Relaxed point defects in Li2VGeO5 (P4/nmm)

Each is one defect in a periodic cell, named by the atoms that it adds and removes. Nearby atoms may have rearranged, and its site needn't be the most stable one. Unless it was free, the lattice is the bulk crystal's, which may come from another functional.

One O vacancy (Ge12Li24O59V12), relaxed in r2SCAN+U:
107
Lattice="-6.5075 -6.5075 -4.5111 -6.5075 6.5075 -4.5111 6.5075 19.5226 -9.0222" pbc="T T T"
O -4.894 19.299 -16.833
Ge -4.89 17.869 -15.795
O -8.126 13.273 -14.697
O -3.492 17.912 -14.738
O -4.858 14.488 -14.593
Li -3.366 13.047 -13.652
Li -6.36 13.076 -13.675
Li -3.273 16.275 -13.555
Li -0.085 12.932 -13.465
Li -3.235 19.511 -13.509
Li -0.082 19.363 -13.411
O -8.185 11.276 -12.456
O -1.594 11.423 -12.487
O -1.609 17.972 -12.491
O -3.014 14.665 -12.36
O -0.206 14.74 -12.351
O -9.54 8.165 -12.329
O -4.881 9.996 -12.321
O -4.872 12.79 -12.33
O -4.879 16.509 -12.333
O 1.615 19.158 -12.335
O -0.235 21.078 -12.336
O 1.625 22.949 -12.29
V -4.889 8.136 -11.704
V -4.869 14.644 -11.711
V 1.617 14.656 -11.686
V 1.622 21.011 -11.723
Ge 1.619 17.589 -11.377
Ge -8.146 8.124 -11.269
Ge -1.624 8.138 -11.272
Ge -4.881 11.4 -11.274
Ge -1.627 14.686 -11.295
V -1.62 11.416 -10.854
V -1.597 17.933 -10.846
O -9.989 4.813 -10.231
O -6.264 4.901 -10.22
O -8.146 6.713 -10.232
O -1.623 9.552 -10.239
O -6.281 11.383 -10.221
O -3.48 11.425 -10.219
O 0.231 11.407 -10.215
O -1.606 13.285 -10.248
O -1.637 16.067 -10.232
O 0.231 17.907 -10.236
O 3.013 17.887 -10.238
O -4.912 8.103 -10.067
O 1.606 14.603 -10.063
Li -9.666 3.15 -9.173
Li -6.482 9.736 -9.056
Li -3.304 13.101 -9.078
Li -6.504 3.287 -9.015
Li -3.196 3.346 -8.964
Li -6.466 6.544 -9.041
Li -3.276 6.552 -9.032
Li -3.216 9.819 -9.005
Li -0.048 9.824 -8.978
Li 0.022 13.055 -9.048
Li -0.054 16.349 -8.974
Li 3.269 16.318 -8.992
O -8.17 4.876 -7.969
O -1.6 11.342 -7.985
O -4.883 10.024 -7.865
O -9.564 1.707 -7.817
O -6.76 1.653 -7.834
O -4.89 3.531 -7.838
O -4.867 6.328 -7.751
O -0.213 8.139 -7.849
O -6.728 8.152 -7.811
O -3.025 8.18 -7.814
O 1.624 12.79 -7.832
O 3.481 14.647 -7.812
O -0.242 14.654 -7.817
V -4.894 1.675 -7.2
V -4.876 8.202 -7.167
Ge -4.885 -1.619 -6.769
Ge -8.143 1.648 -6.761
Ge -1.602 8.115 -6.793
Ge 1.643 11.4 -6.766
Ge -4.895 4.899 -6.738
V -8.158 -1.613 -6.365
V -1.644 4.844 -6.313
V -8.171 4.875 -6.325
V -1.607 11.373 -6.349
O -8.198 -3.489 -5.774
O -6.292 -1.68 -5.721
O -8.147 0.235 -5.732
O -8.136 3.018 -5.684
O -1.633 2.992 -5.672
O -6.291 4.873 -5.689
O -3.501 4.851 -5.677
O -1.645 6.727 -5.731
O -1.569 9.51 -5.729
O 3.03 11.429 -5.705
O -4.898 1.763 -5.57
O 1.641 8.102 -5.564
O -4.878 8.387 -5.527
Li -6.592 -3.372 -4.708
Li -3.353 3.14 -4.569
Li -6.454 3.178 -4.542
Li -0.017 6.504 -4.502
Li -3.202 -0.177 -4.404
Li -3.205 6.431 -4.446
O -1.646 4.973 -3.487
O -3.035 1.529 -3.355
O 1.616 6.306 -3.279
Ge -1.652 1.598 -2.291
O -1.633 0.236 -1.196
